Relaxed structures from a DFT study of C at the Σ7 (321)[-111] symmetric tilt grain boundary in fcc Rh

They can include metastable forms and reference structures, such as a clean host or a free molecule. Learned potentials proposed many of the starting structures, and made any amorphous part.

A periodic cell (CRh144), relaxed in r2SCAN with the first 24 atoms held:
145
Lattice="8.7772 -4.1051 0 2.1943 8.2103 0 0 0 24.8754" pbc="T T T"
Rh 4.859 -0.434 0.525
Rh 2.664 3.671 0.525
Rh 9.247 3.671 0.525
Rh 2.851 1.184 0.847
Rh 9.433 1.184 0.847
Rh 7.239 5.289 0.847
Rh 9.316 -1.677 1.377
Rh 7.122 2.428 1.377
Rh 4.928 6.534 1.377
Rh 0.515 -0.152 1.903
Rh 7.097 -0.152 1.903
Rh 4.903 3.953 1.903
Rh 3.806 -0.152 22.973
Rh 1.611 3.953 22.973
Rh 8.194 3.953 22.973
Rh 6.025 -1.676 23.498
Rh 3.831 2.429 23.498
Rh 10.413 2.429 23.498
Rh 8.336 -2.921 24.029
Rh 6.142 1.184 24.029
Rh 3.947 5.289 24.029
Rh 1.568 -0.434 24.351
Rh 8.15 -0.434 24.351
Rh 5.956 3.671 24.351
Rh 7.136 -2.77 2.415
Rh 4.943 1.334 2.417
Rh 2.748 5.439 2.413
Rh 4.929 -1.33 2.941
Rh 2.736 2.772 2.939
Rh 9.317 2.776 2.939
Rh 2.734 0.141 3.4
Rh 9.314 0.142 3.395
Rh 7.121 4.247 3.401
Rh 0.549 1.616 3.923
Rh 7.132 1.616 3.926
Rh 4.938 5.718 3.924
Rh 7.134 -1.024 4.43
Rh 4.941 3.078 4.434
Rh 2.748 7.185 4.43
Rh 2.749 4.541 4.94
Rh 4.943 0.437 4.955
Rh 9.33 4.543 4.95
Rh 9.33 1.899 5.445
Rh 4.941 -2.209 5.455
Rh 2.751 1.895 5.452
Rh 2.743 -0.74 5.934
Rh 9.321 -0.737 5.928
Rh 7.127 3.366 5.939
Rh 0.557 0.738 6.459
Rh 7.139 0.745 6.47
Rh 4.945 4.844 6.47
Rh 2.742 6.316 6.946
Rh 7.127 -1.893 6.952
Rh 4.937 2.211 6.962
Rh 2.735 3.682 7.439
Rh 9.322 3.672 7.449
Rh 4.938 -0.437 7.457
Rh 2.745 1.021 7.977
Rh 9.336 1.027 7.964
Rh 7.129 5.126 7.977
Rh 9.315 -1.616 8.438
Rh 7.139 2.492 8.489
Rh 4.95 6.595 8.481
Rh 0.563 -0.145 8.978
Rh 7.141 -0.144 9.002
Rh 4.952 3.966 9.013
Rh 7.127 -2.777 9.472
Rh 4.963 1.316 9.486
Rh 2.771 5.46 9.456
Rh 2.801 2.756 9.947
Rh 4.944 -1.33 9.998
Rh 9.332 2.787 9.988
Rh 2.784 0.127 10.539
Rh 9.275 0.213 10.51
Rh 7.155 4.262 10.53
Rh 0.519 1.56 11
Rh 4.972 5.78 11.04
Rh 7.143 1.684 11.069
C 1.645 3.093 11.502
Rh 7.009 -1.189 11.595
Rh 4.882 2.922 11.579
Rh 2.655 7.064 11.554
Rh 5.022 0.43 11.916
Rh 9.37 4.53 11.914
Rh 2.887 4.596 11.968
Rh 1.754 0.411 12.998
Rh 8.283 0.422 12.997
Rh 6.116 4.539 12.977
Rh 3.751 -1.187 13.302
Rh 8.118 2.913 13.304
Rh 1.584 2.963 13.447
Rh 6.053 -2.43 13.833
Rh 3.875 1.67 13.833
Rh 1.653 5.791 13.85
Rh 10.462 4.265 14.343
Rh 6.063 0.148 14.356
Rh 3.887 4.257 14.381
Rh 8.221 -1.335 14.904
Rh 6.038 2.774 14.885
Rh 3.841 6.875 14.886
Rh 1.654 1.305 15.425
Rh 8.239 1.331 15.408
Rh 6.053 5.435 15.403
Rh 3.855 -0.146 15.867
Rh 1.657 3.977 15.91
Rh 8.246 3.965 15.862
Rh 6.037 -1.613 16.398
Rh 3.843 2.489 16.395
Rh 10.427 2.496 16.396
Rh 8.231 -3.083 16.899
Rh 6.034 1.025 16.896
Rh 3.844 5.131 16.902
Rh 1.644 -0.444 17.434
Rh 8.227 -0.433 17.428
Rh 6.035 3.67 17.419
Rh 1.645 2.21 17.93
Rh 8.226 2.213 17.923
Rh 6.034 6.315 17.922
Rh 3.847 0.738 18.404
Rh 8.236 4.845 18.403
Rh 1.654 4.853 18.422
Rh 6.031 -0.741 18.94
Rh 3.838 3.362 18.941
Rh 10.419 3.365 18.942
Rh 8.233 -2.212 19.423
Rh 6.04 1.895 19.421
Rh 3.847 5.996 19.429
Rh 1.65 0.433 19.927
Rh 8.233 0.436 19.925
Rh 6.039 4.539 19.922
Rh 3.843 -1.027 20.446
Rh 1.649 3.079 20.447
Rh 8.232 3.08 20.445
Rh 6.034 -2.492 20.949
Rh 3.84 1.612 20.949
Rh 1.644 5.72 20.955
Rh 6.024 0.141 21.475
Rh 3.83 4.245 21.476
Rh 10.412 4.247 21.477
Rh 8.219 -1.33 21.935
Rh 6.025 2.774 21.936
Rh 3.83 6.88 21.938
Rh 1.65 1.333 22.46
Rh 8.232 1.334 22.46
Rh 6.038 5.437 22.458

A periodic cell (CRh144), relaxed in r2SCAN with the first 24 atoms held:
145
Lattice="8.7772 -4.1051 0 2.1943 8.2103 0 0 0 24.8754" pbc="T T T"
Rh 4.859 -0.434 0.525
Rh 2.664 3.671 0.525
Rh 9.247 3.671 0.525
Rh 2.851 1.184 0.847
Rh 9.433 1.184 0.847
Rh 7.239 5.289 0.847
Rh 9.316 -1.677 1.377
Rh 7.122 2.428 1.377
Rh 4.928 6.534 1.377
Rh 0.515 -0.152 1.903
Rh 7.097 -0.152 1.903
Rh 4.903 3.953 1.903
Rh 3.806 -0.152 22.973
Rh 1.611 3.953 22.973
Rh 8.194 3.953 22.973
Rh 6.025 -1.676 23.498
Rh 3.831 2.429 23.498
Rh 10.413 2.429 23.498
Rh 8.336 -2.921 24.029
Rh 6.142 1.184 24.029
Rh 3.947 5.289 24.029
Rh 1.568 -0.434 24.351
Rh 8.15 -0.434 24.351
Rh 5.956 3.671 24.351
Rh 7.137 -2.769 2.416
Rh 4.941 1.335 2.419
Rh 2.749 5.439 2.419
Rh 4.928 -1.327 2.942
Rh 2.735 2.778 2.943
Rh 9.318 2.775 2.94
Rh 2.732 0.144 3.403
Rh 9.317 0.144 3.4
Rh 7.119 4.252 3.398
Rh 0.551 1.618 3.925
Rh 7.131 1.621 3.92
Rh 4.936 5.723 3.929
Rh 7.134 -1.024 4.43
Rh 4.937 3.087 4.432
Rh 2.746 7.187 4.431
Rh 9.331 4.549 4.944
Rh 4.936 0.441 4.953
Rh 2.748 4.544 4.961
Rh 4.938 -2.204 5.455
Rh 2.749 1.901 5.456
Rh 9.327 1.906 5.451
Rh 2.737 -0.741 5.941
Rh 9.319 -0.743 5.944
Rh 7.13 3.374 5.927
Rh 7.124 0.739 6.436
Rh 0.563 0.741 6.47
Rh 4.947 4.85 6.481
Rh 7.133 -1.892 6.955
Rh 4.931 2.214 6.959
Rh 2.747 6.323 6.965
Rh 9.337 3.705 7.434
Rh 4.925 -0.425 7.458
Rh 2.745 3.669 7.472
Rh 9.371 1.018 7.935
Rh 2.74 1.027 7.985
Rh 7.134 5.149 7.993
Rh 9.337 -1.649 8.491
Rh 7.077 2.561 8.452
Rh 4.939 6.604 8.495
Rh 7.08 -0.206 9.004
Rh 0.571 -0.147 9.014
Rh 4.942 3.973 9.04
Rh 7.139 -2.784 9.505
Rh 4.899 1.339 9.494
Rh 2.796 5.435 9.501
C 8.198 1.322 9.577
Rh 4.92 -1.318 10.022
Rh 2.732 2.775 10.013
Rh 9.383 2.838 10.038
Rh 2.764 0.157 10.544
Rh 9.374 0.102 10.636
Rh 7.142 4.31 10.563
Rh 0.556 1.648 11.068
Rh 4.956 5.791 11.078
Rh 7.12 1.716 11.204
Rh 7.004 -1.187 11.643
Rh 4.812 2.933 11.594
Rh 2.649 7.031 11.61
Rh 4.997 0.434 11.921
Rh 2.832 4.542 11.934
Rh 9.392 4.546 11.944
Rh 1.737 0.429 12.982
Rh 8.309 0.409 13.037
Rh 6.118 4.529 12.983
Rh 3.741 -1.191 13.303
Rh 1.547 2.916 13.308
Rh 8.142 2.928 13.347
Rh 3.854 1.672 13.837
Rh 1.667 5.773 13.836
Rh 6.044 -2.435 13.851
Rh 6.063 0.144 14.359
Rh 3.876 4.249 14.352
Rh 10.462 4.25 14.356
Rh 8.229 -1.348 14.898
Rh 6.034 2.766 14.885
Rh 3.842 6.872 14.879
Rh 1.66 1.321 15.403
Rh 8.241 1.324 15.424
Rh 6.046 5.428 15.402
Rh 3.854 -0.147 15.864
Rh 1.661 3.956 15.864
Rh 8.243 3.958 15.875
Rh 6.037 -1.619 16.396
Rh 3.845 2.487 16.39
Rh 10.429 2.486 16.392
Rh 8.231 -3.089 16.898
Rh 6.034 1.019 16.897
Rh 3.841 5.125 16.892
Rh 1.645 -0.441 17.418
Rh 8.228 -0.442 17.425
Rh 6.033 3.666 17.419
Rh 1.645 2.205 17.919
Rh 8.227 2.206 17.927
Rh 6.032 6.311 17.919
Rh 3.847 0.737 18.401
Rh 1.654 4.84 18.401
Rh 8.236 4.841 18.406
Rh 6.03 -0.745 18.939
Rh 3.837 3.361 18.936
Rh 10.42 3.359 18.94
Rh 8.234 -2.216 19.422
Rh 6.039 1.891 19.421
Rh 3.845 5.995 19.419
Rh 1.65 0.431 19.921
Rh 8.233 0.431 19.923
Rh 6.038 4.537 19.921
Rh 3.843 -1.028 20.442
Rh 1.649 3.076 20.443
Rh 8.232 3.077 20.446
Rh 6.034 -2.494 20.95
Rh 3.839 1.611 20.947
Rh 1.645 5.715 20.949
Rh 6.023 0.14 21.475
Rh 3.829 4.244 21.474
Rh 10.412 4.244 21.475
Rh 8.219 -1.332 21.935
Rh 6.024 2.773 21.935
Rh 3.831 6.878 21.934
Rh 1.65 1.331 22.457
Rh 8.232 1.332 22.458
Rh 6.038 5.437 22.457

A periodic cell (CRh144), relaxed in r2SCAN with the first 24 atoms held:
145
Lattice="8.7772 -4.1051 0 2.1943 8.2103 0 0 0 24.8754" pbc="T T T"
Rh 4.859 -0.434 0.525
Rh 2.664 3.671 0.525
Rh 9.247 3.671 0.525
Rh 2.851 1.184 0.847
Rh 9.433 1.184 0.847
Rh 7.239 5.289 0.847
Rh 9.316 -1.677 1.377
Rh 7.122 2.428 1.377
Rh 4.928 6.534 1.377
Rh 0.515 -0.152 1.903
Rh 7.097 -0.152 1.903
Rh 4.903 3.953 1.903
Rh 3.806 -0.152 22.973
Rh 1.611 3.953 22.973
Rh 8.194 3.953 22.973
Rh 6.025 -1.676 23.498
Rh 3.831 2.429 23.498
Rh 10.413 2.429 23.498
Rh 8.336 -2.921 24.029
Rh 6.142 1.184 24.029
Rh 3.947 5.289 24.029
Rh 1.568 -0.434 24.351
Rh 8.15 -0.434 24.351
Rh 5.956 3.671 24.351
Rh 7.137 -2.772 2.424
Rh 4.943 1.335 2.421
Rh 2.749 5.44 2.422
Rh 4.931 -1.328 2.945
Rh 2.735 2.777 2.943
Rh 9.32 2.773 2.945
Rh 2.734 0.143 3.404
Rh 9.316 0.143 3.405
Rh 7.121 4.247 3.402
Rh 0.553 1.619 3.932
Rh 7.135 1.617 3.933
Rh 4.94 5.72 3.932
Rh 7.139 -1.02 4.44
Rh 4.942 3.081 4.438
Rh 2.748 7.187 4.44
Rh 9.332 4.547 4.947
Rh 4.946 0.439 4.961
Rh 2.751 4.543 4.962
Rh 4.946 -2.208 5.459
Rh 2.749 1.897 5.461
Rh 9.334 1.899 5.464
Rh 2.744 -0.739 5.943
Rh 7.131 3.369 5.945
Rh 9.326 -0.737 5.952
Rh 0.555 0.739 6.475
Rh 7.146 0.747 6.483
Rh 4.949 4.849 6.482
Rh 7.135 -1.89 6.966
Rh 4.938 2.214 6.964
Rh 2.743 6.32 6.966
Rh 4.942 -0.432 7.463
Rh 2.746 3.671 7.465
Rh 9.326 3.678 7.458
Rh 2.743 1.024 7.988
Rh 9.339 1.035 7.994
Rh 7.139 5.135 7.988
Rh 9.338 -1.605 8.499
Rh 7.139 2.504 8.492
Rh 4.944 6.602 8.492
Rh 0.559 -0.137 9.018
Rh 7.159 -0.136 9.017
Rh 4.962 3.97 9.027
Rh 7.147 -2.773 9.476
Rh 4.954 1.328 9.475
Rh 2.787 5.427 9.474
Rh 4.936 -1.323 9.995
Rh 2.757 2.764 9.992
Rh 9.305 2.768 10.053
Rh 2.769 0.157 10.528
Rh 7.152 4.287 10.547
Rh 9.389 0.184 10.601
Rh 0.575 1.698 11.048
Rh 7.097 1.659 11.032
Rh 4.973 5.807 11.063
Rh 7.008 -1.173 11.572
Rh 4.851 2.9 11.58
Rh 2.633 7.025 11.57
Rh 5 0.422 11.91
Rh 2.905 4.483 11.899
Rh 9.42 4.613 11.913
C 9.499 1.924 11.978
Rh 1.729 0.429 12.961
Rh 8.273 0.392 12.98
Rh 6.103 4.528 12.972
Rh 3.73 -1.191 13.299
Rh 1.556 2.912 13.299
Rh 8.153 2.945 13.263
Rh 6.038 -2.435 13.824
Rh 3.853 1.668 13.821
Rh 1.683 5.75 13.8
Rh 6.049 0.148 14.351
Rh 3.865 4.248 14.351
Rh 10.455 4.266 14.351
Rh 8.222 -1.343 14.882
Rh 6.032 2.759 14.863
Rh 3.83 6.875 14.871
Rh 1.654 1.318 15.394
Rh 8.21 1.311 15.415
Rh 6.038 5.425 15.393
Rh 8.234 3.955 15.845
Rh 3.84 -0.15 15.859
Rh 1.644 3.956 15.856
Rh 6.028 -1.62 16.381
Rh 3.833 2.487 16.384
Rh 10.408 2.484 16.372
Rh 8.222 -3.091 16.891
Rh 6.023 1.02 16.887
Rh 3.83 5.126 16.885
Rh 1.636 -0.442 17.41
Rh 8.221 -0.442 17.415
Rh 6.026 3.665 17.405
Rh 1.639 2.205 17.912
Rh 8.221 2.209 17.912
Rh 6.026 6.31 17.911
Rh 3.841 0.736 18.396
Rh 1.646 4.843 18.392
Rh 8.229 4.841 18.393
Rh 6.024 -0.745 18.931
Rh 3.831 3.361 18.929
Rh 10.413 3.359 18.933
Rh 8.228 -2.215 19.412
Rh 6.033 1.891 19.413
Rh 3.839 5.996 19.414
Rh 1.644 0.431 19.916
Rh 8.227 0.432 19.916
Rh 6.034 4.536 19.913
Rh 3.838 -1.029 20.438
Rh 1.644 3.077 20.437
Rh 8.226 3.077 20.44
Rh 6.029 -2.495 20.944
Rh 3.836 1.611 20.944
Rh 1.641 5.715 20.943
Rh 6.021 0.139 21.47
Rh 3.826 4.244 21.47
Rh 10.409 4.244 21.471
Rh 8.217 -1.332 21.931
Rh 6.022 2.773 21.931
Rh 3.828 6.878 21.932
Rh 1.648 1.331 22.453
Rh 8.231 1.331 22.453
Rh 6.036 5.436 22.453

A periodic cell (CRh144), relaxed in r2SCAN with the first 24 atoms held:
145
Lattice="8.7772 -4.1051 0 2.1943 8.2103 0 0 0 24.8754" pbc="T T T"
Rh 4.859 -0.434 0.525
Rh 2.664 3.671 0.525
Rh 9.247 3.671 0.525
Rh 2.851 1.184 0.847
Rh 9.433 1.184 0.847
Rh 7.239 5.289 0.847
Rh 9.316 -1.677 1.377
Rh 7.122 2.428 1.377
Rh 4.928 6.534 1.377
Rh 0.515 -0.152 1.903
Rh 7.097 -0.152 1.903
Rh 4.903 3.953 1.903
Rh 3.806 -0.152 22.973
Rh 1.611 3.953 22.973
Rh 8.194 3.953 22.973
Rh 6.025 -1.676 23.498
Rh 3.831 2.429 23.498
Rh 10.413 2.429 23.498
Rh 8.336 -2.921 24.029
Rh 6.142 1.184 24.029
Rh 3.947 5.289 24.029
Rh 1.568 -0.434 24.351
Rh 8.15 -0.434 24.351
Rh 5.956 3.671 24.351
Rh 7.137 -2.771 2.416
Rh 4.942 1.336 2.412
Rh 2.748 5.441 2.416
Rh 4.929 -1.329 2.939
Rh 2.734 2.777 2.939
Rh 9.317 2.775 2.939
Rh 2.733 0.144 3.399
Rh 9.315 0.143 3.399
Rh 7.121 4.248 3.398
Rh 0.55 1.616 3.927
Rh 7.132 1.616 3.92
Rh 4.938 5.723 3.924
Rh 7.135 -1.023 4.43
Rh 4.939 3.083 4.426
Rh 2.744 7.187 4.431
Rh 4.943 0.44 4.948
Rh 2.747 4.544 4.952
Rh 9.33 4.542 4.95
Rh 4.941 -2.21 5.449
Rh 2.747 1.899 5.451
Rh 9.329 1.895 5.451
Rh 2.737 -0.736 5.933
Rh 9.323 -0.738 5.937
Rh 7.126 3.367 5.932
Rh 0.555 0.745 6.473
Rh 7.141 0.746 6.468
Rh 4.944 4.85 6.469
Rh 7.13 -1.892 6.947
Rh 4.934 2.219 6.944
Rh 2.74 6.319 6.953
Rh 4.932 -0.427 7.439
Rh 9.322 3.666 7.445
Rh 2.74 3.675 7.454
Rh 2.74 1.035 7.974
Rh 9.332 1.029 7.979
Rh 7.132 5.133 7.973
Rh 9.327 -1.609 8.485
Rh 7.135 2.498 8.483
Rh 4.934 6.604 8.475
Rh 0.554 -0.139 9.007
Rh 7.142 -0.129 8.979
Rh 4.948 3.974 8.994
Rh 4.947 1.345 9.447
Rh 7.13 -2.792 9.454
Rh 2.763 5.442 9.474
Rh 4.923 -1.323 9.941
Rh 2.741 2.782 9.989
Rh 9.325 2.776 9.994
Rh 2.747 0.154 10.502
Rh 9.375 0.17 10.522
Rh 7.163 4.267 10.528
Rh 0.579 1.679 11.05
Rh 4.964 5.783 11.047
Rh 7.173 1.695 11.061
Rh 7.114 -1.112 11.438
Rh 4.851 2.991 11.511
Rh 2.65 7.029 11.574
Rh 4.942 0.509 11.849
Rh 2.826 4.541 11.904
Rh 9.428 4.532 11.878
C 5.732 -0.998 12.817
Rh 1.74 0.418 12.97
Rh 8.339 0.453 12.978
Rh 6.104 4.499 12.974
Rh 3.711 -1.208 13.279
Rh 1.542 2.918 13.285
Rh 8.155 2.954 13.334
Rh 3.835 1.71 13.829
Rh 1.677 5.779 13.822
Rh 6.078 -2.552 13.912
Rh 10.455 4.25 14.341
Rh 3.873 4.267 14.347
Rh 6.074 0.198 14.363
Rh 8.258 -1.326 14.892
Rh 6.037 2.769 14.896
Rh 3.837 6.876 14.887
Rh 1.659 1.326 15.392
Rh 8.251 1.32 15.417
Rh 6.036 5.407 15.418
Rh 3.855 -0.138 15.872
Rh 8.238 3.928 15.925
Rh 1.667 3.963 15.86
Rh 6.041 -1.622 16.424
Rh 3.85 2.492 16.389
Rh 10.428 2.485 16.398
Rh 8.234 -3.086 16.892
Rh 6.046 1.022 16.924
Rh 3.843 5.129 16.894
Rh 1.647 -0.437 17.415
Rh 8.233 -0.442 17.424
Rh 6.036 3.662 17.434
Rh 1.649 2.205 17.916
Rh 8.233 2.191 17.946
Rh 6.034 6.316 17.92
Rh 3.852 0.74 18.402
Rh 1.658 4.838 18.405
Rh 8.237 4.839 18.415
Rh 6.032 -0.743 18.945
Rh 3.839 3.36 18.939
Rh 10.424 3.361 18.94
Rh 8.237 -2.216 19.422
Rh 6.039 1.894 19.442
Rh 3.847 5.998 19.419
Rh 1.652 0.433 19.92
Rh 8.233 0.428 19.931
Rh 6.038 4.54 19.928
Rh 3.845 -1.026 20.444
Rh 1.649 3.075 20.444
Rh 8.235 3.078 20.451
Rh 1.647 5.715 20.949
Rh 6.036 -2.494 20.953
Rh 3.837 1.611 20.951
Rh 6.024 0.138 21.481
Rh 3.829 4.245 21.474
Rh 10.414 4.244 21.476
Rh 8.22 -1.334 21.936
Rh 6.025 2.774 21.938
Rh 3.832 6.88 21.933
Rh 1.65 1.332 22.459
Rh 8.234 1.33 22.462
Rh 6.038 5.439 22.459

A periodic cell (CRh144), relaxed in r2SCAN with the first 24 atoms held:
145
Lattice="8.7772 -4.1051 0 2.1943 8.2103 0 0 0 24.8754" pbc="T T T"
Rh 4.859 -0.434 0.525
Rh 2.664 3.671 0.525
Rh 9.247 3.671 0.525
Rh 2.851 1.184 0.847
Rh 9.433 1.184 0.847
Rh 7.239 5.289 0.847
Rh 9.316 -1.677 1.377
Rh 7.122 2.428 1.377
Rh 4.928 6.534 1.377
Rh 0.515 -0.152 1.903
Rh 7.097 -0.152 1.903
Rh 4.903 3.953 1.903
Rh 3.806 -0.152 22.973
Rh 1.611 3.953 22.973
Rh 8.194 3.953 22.973
Rh 6.025 -1.676 23.498
Rh 3.831 2.429 23.498
Rh 10.413 2.429 23.498
Rh 8.336 -2.921 24.029
Rh 6.142 1.184 24.029
Rh 3.947 5.289 24.029
Rh 1.568 -0.434 24.351
Rh 8.15 -0.434 24.351
Rh 5.956 3.671 24.351
Rh 7.138 -2.775 2.424
Rh 4.945 1.332 2.421
Rh 2.751 5.438 2.421
Rh 4.933 -1.333 2.946
Rh 2.738 2.772 2.943
Rh 9.321 2.769 2.945
Rh 2.737 0.137 3.402
Rh 9.318 0.138 3.404
Rh 7.124 4.242 3.403
Rh 0.557 1.614 3.929
Rh 7.139 1.611 3.934
Rh 4.944 5.714 3.93
Rh 7.142 -1.028 4.441
Rh 4.947 3.073 4.438
Rh 2.752 7.18 4.436
Rh 9.337 4.539 4.95
Rh 4.951 0.43 4.96
Rh 2.756 4.534 4.959
Rh 4.952 -2.218 5.461
Rh 2.755 1.887 5.457
Rh 9.338 1.889 5.462
Rh 2.751 -0.749 5.939
Rh 9.331 -0.75 5.949
Rh 7.137 3.359 5.948
Rh 0.562 0.725 6.468
Rh 7.151 0.734 6.484
Rh 4.957 4.836 6.481
Rh 7.142 -1.905 6.97
Rh 4.947 2.202 6.963
Rh 2.75 6.307 6.959
Rh 4.95 -0.445 7.463
Rh 2.753 3.656 7.461
Rh 9.336 3.662 7.464
Rh 2.755 1.011 7.986
Rh 9.346 1.016 7.982
Rh 7.149 5.12 7.991
Rh 9.347 -1.627 8.49
Rh 7.156 2.488 8.5
Rh 4.956 6.589 8.488
Rh 0.572 -0.15 8.995
Rh 7.169 -0.154 9.02
Rh 4.969 3.953 9.022
Rh 7.154 -2.799 9.491
Rh 4.965 1.314 9.474
Rh 2.798 5.41 9.452
Rh 4.948 -1.335 9.998
Rh 2.769 2.746 9.991
Rh 9.32 2.74 10.076
Rh 2.781 0.146 10.53
Rh 9.369 0.136 10.579
Rh 7.161 4.266 10.553
Rh 0.572 1.656 11.042
Rh 7.104 1.652 11.044
Rh 4.989 5.783 11.049
Rh 2.693 7.065 11.527
Rh 7.015 -1.188 11.588
Rh 4.867 2.898 11.568
C 9.877 1.675 11.834
Rh 5.002 0.418 11.914
Rh 2.89 4.5 11.907
Rh 9.403 4.58 11.934
Rh 1.732 0.447 12.975
Rh 8.27 0.433 12.976
Rh 6.089 4.54 12.976
Rh 3.715 -1.182 13.297
Rh 1.531 2.923 13.299
Rh 8.087 2.955 13.288
Rh 6.027 -2.417 13.828
Rh 3.847 1.689 13.815
Rh 1.661 5.796 13.79
Rh 6.043 0.164 14.35
Rh 3.856 4.263 14.355
Rh 10.445 4.282 14.357
Rh 8.207 -1.322 14.88
Rh 6.011 2.782 14.876
Rh 3.815 6.891 14.875
Rh 1.643 1.34 15.399
Rh 8.206 1.339 15.405
Rh 6.027 5.444 15.395
Rh 3.834 -0.132 15.855
Rh 1.635 3.975 15.854
Rh 8.224 3.974 15.851
Rh 6.019 -1.604 16.383
Rh 3.825 2.502 16.383
Rh 10.398 2.502 16.377
Rh 8.214 -3.072 16.892
Rh 6.017 1.034 16.889
Rh 3.821 5.142 16.887
Rh 1.629 -0.428 17.411
Rh 8.214 -0.425 17.413
Rh 6.018 3.68 17.411
Rh 1.63 2.219 17.913
Rh 8.215 2.22 17.912
Rh 6.018 6.324 17.911
Rh 3.835 0.748 18.395
Rh 1.64 4.855 18.393
Rh 8.223 4.853 18.395
Rh 6.019 -0.734 18.931
Rh 3.825 3.372 18.93
Rh 10.408 3.372 18.937
Rh 8.222 -2.205 19.415
Rh 6.028 1.901 19.415
Rh 3.834 6.006 19.415
Rh 1.64 0.441 19.916
Rh 8.223 0.441 19.916
Rh 6.029 4.545 19.915
Rh 3.835 -1.021 20.439
Rh 1.64 3.084 20.438
Rh 8.222 3.085 20.44
Rh 6.026 -2.487 20.944
Rh 3.832 1.617 20.944
Rh 1.638 5.722 20.944
Rh 6.018 0.145 21.47
Rh 3.823 4.249 21.47
Rh 10.407 4.25 21.471
Rh 8.215 -1.327 21.932
Rh 6.02 2.778 21.932
Rh 3.826 6.882 21.932
Rh 1.647 1.334 22.454
Rh 8.23 1.334 22.454
Rh 6.035 5.439 22.454

A periodic cell (CRh144), relaxed in r2SCAN with the first 24 atoms held:
145
Lattice="8.7772 -4.1051 0 2.1943 8.2103 0 0 0 24.8754" pbc="T T T"
Rh 4.859 -0.434 0.525
Rh 2.664 3.671 0.525
Rh 9.247 3.671 0.525
Rh 2.851 1.184 0.847
Rh 9.433 1.184 0.847
Rh 7.239 5.289 0.847
Rh 9.316 -1.677 1.377
Rh 7.122 2.428 1.377
Rh 4.928 6.534 1.377
Rh 0.515 -0.152 1.903
Rh 7.097 -0.152 1.903
Rh 4.903 3.953 1.903
Rh 3.806 -0.152 22.973
Rh 1.611 3.953 22.973
Rh 8.194 3.953 22.973
Rh 6.025 -1.676 23.498
Rh 3.831 2.429 23.498
Rh 10.413 2.429 23.498
Rh 8.336 -2.921 24.029
Rh 6.142 1.184 24.029
Rh 3.947 5.289 24.029
Rh 1.568 -0.434 24.351
Rh 8.15 -0.434 24.351
Rh 5.956 3.671 24.351
Rh 7.135 -2.769 2.417
Rh 4.94 1.336 2.417
Rh 2.746 5.44 2.417
Rh 4.926 -1.326 2.943
Rh 2.732 2.777 2.942
Rh 9.314 2.777 2.941
Rh 2.731 0.146 3.403
Rh 9.311 0.144 3.4
Rh 7.115 4.252 3.401
Rh 0.547 1.62 3.926
Rh 7.125 1.621 3.926
Rh 4.933 5.725 3.928
Rh 7.13 -1.016 4.43
Rh 4.933 3.085 4.435
Rh 2.74 7.191 4.432
Rh 9.323 4.547 4.947
Rh 4.936 0.446 4.957
Rh 2.74 4.546 4.953
Rh 9.322 1.902 5.448
Rh 4.93 -2.2 5.453
Rh 2.742 1.903 5.459
Rh 2.733 -0.732 5.939
Rh 9.312 -0.732 5.942
Rh 7.116 3.375 5.939
Rh 0.547 0.741 6.471
Rh 7.136 0.754 6.472
Rh 4.934 4.851 6.474
Rh 7.11 -1.888 6.93
Rh 4.931 2.221 6.963
Rh 2.736 6.319 6.952
Rh 9.317 3.682 7.443
Rh 4.921 -0.423 7.463
Rh 2.737 3.683 7.465
Rh 2.733 1.036 7.987
Rh 9.333 1.063 7.965
Rh 7.109 5.152 7.977
Rh 9.345 -1.613 8.458
Rh 7.125 2.521 8.496
Rh 4.923 6.607 8.487
Rh 0.557 -0.165 8.997
Rh 7.089 -0.068 9.007
Rh 4.939 3.983 9.023
Rh 7.068 -2.834 9.461
Rh 4.925 1.355 9.492
Rh 2.759 5.443 9.483
Rh 4.868 -1.308 10.005
Rh 2.766 2.795 10.006
Rh 9.31 2.79 10.003
C 8.183 -1.273 10.137
Rh 2.743 0.169 10.532
Rh 7.137 4.278 10.54
Rh 9.391 0.256 10.601
Rh 0.63 1.627 11.129
Rh 7.127 1.722 11.116
Rh 4.951 5.797 11.083
Rh 4.826 2.95 11.591
Rh 2.645 7.061 11.585
Rh 6.889 -1.189 11.693
Rh 4.966 0.465 11.912
Rh 9.381 4.497 11.932
Rh 2.837 4.557 11.923
Rh 1.789 0.397 13.022
Rh 8.316 0.428 12.991
Rh 6.132 4.526 12.979
Rh 3.776 -1.204 13.315
Rh 1.58 2.924 13.326
Rh 8.133 2.906 13.335
Rh 3.875 1.678 13.849
Rh 1.671 5.768 13.835
Rh 6.063 -2.478 13.874
Rh 6.073 0.13 14.343
Rh 3.888 4.248 14.349
Rh 10.482 4.241 14.348
Rh 8.246 -1.346 14.877
Rh 6.047 2.758 14.887
Rh 3.857 6.85 14.889
Rh 1.67 1.321 15.413
Rh 8.252 1.313 15.412
Rh 6.064 5.412 15.407
Rh 3.868 -0.154 15.864
Rh 8.259 3.94 15.885
Rh 1.671 3.952 15.867
Rh 6.052 -1.626 16.395
Rh 3.856 2.483 16.395
Rh 10.442 2.479 16.391
Rh 8.242 -3.091 16.892
Rh 6.045 1.01 16.893
Rh 3.854 5.118 16.895
Rh 1.655 -0.447 17.42
Rh 8.238 -0.448 17.42
Rh 6.044 3.656 17.423
Rh 1.653 2.201 17.923
Rh 8.237 2.195 17.924
Rh 6.042 6.305 17.92
Rh 3.855 0.731 18.401
Rh 1.662 4.836 18.403
Rh 8.245 4.835 18.405
Rh 6.038 -0.75 18.938
Rh 3.845 3.356 18.941
Rh 10.428 3.355 18.938
Rh 8.24 -2.22 19.421
Rh 6.045 1.885 19.421
Rh 3.853 5.991 19.42
Rh 1.657 0.428 19.921
Rh 8.24 0.427 19.922
Rh 6.045 4.532 19.922
Rh 3.849 -1.032 20.443
Rh 1.654 3.074 20.445
Rh 8.237 3.073 20.444
Rh 6.038 -2.498 20.948
Rh 3.844 1.607 20.949
Rh 1.65 5.713 20.949
Rh 6.028 0.137 21.475
Rh 3.833 4.242 21.475
Rh 10.416 4.242 21.474
Rh 8.222 -1.335 21.935
Rh 6.028 2.771 21.934
Rh 3.834 6.877 21.934
Rh 1.652 1.33 22.457
Rh 8.234 1.33 22.457
Rh 6.04 5.436 22.457
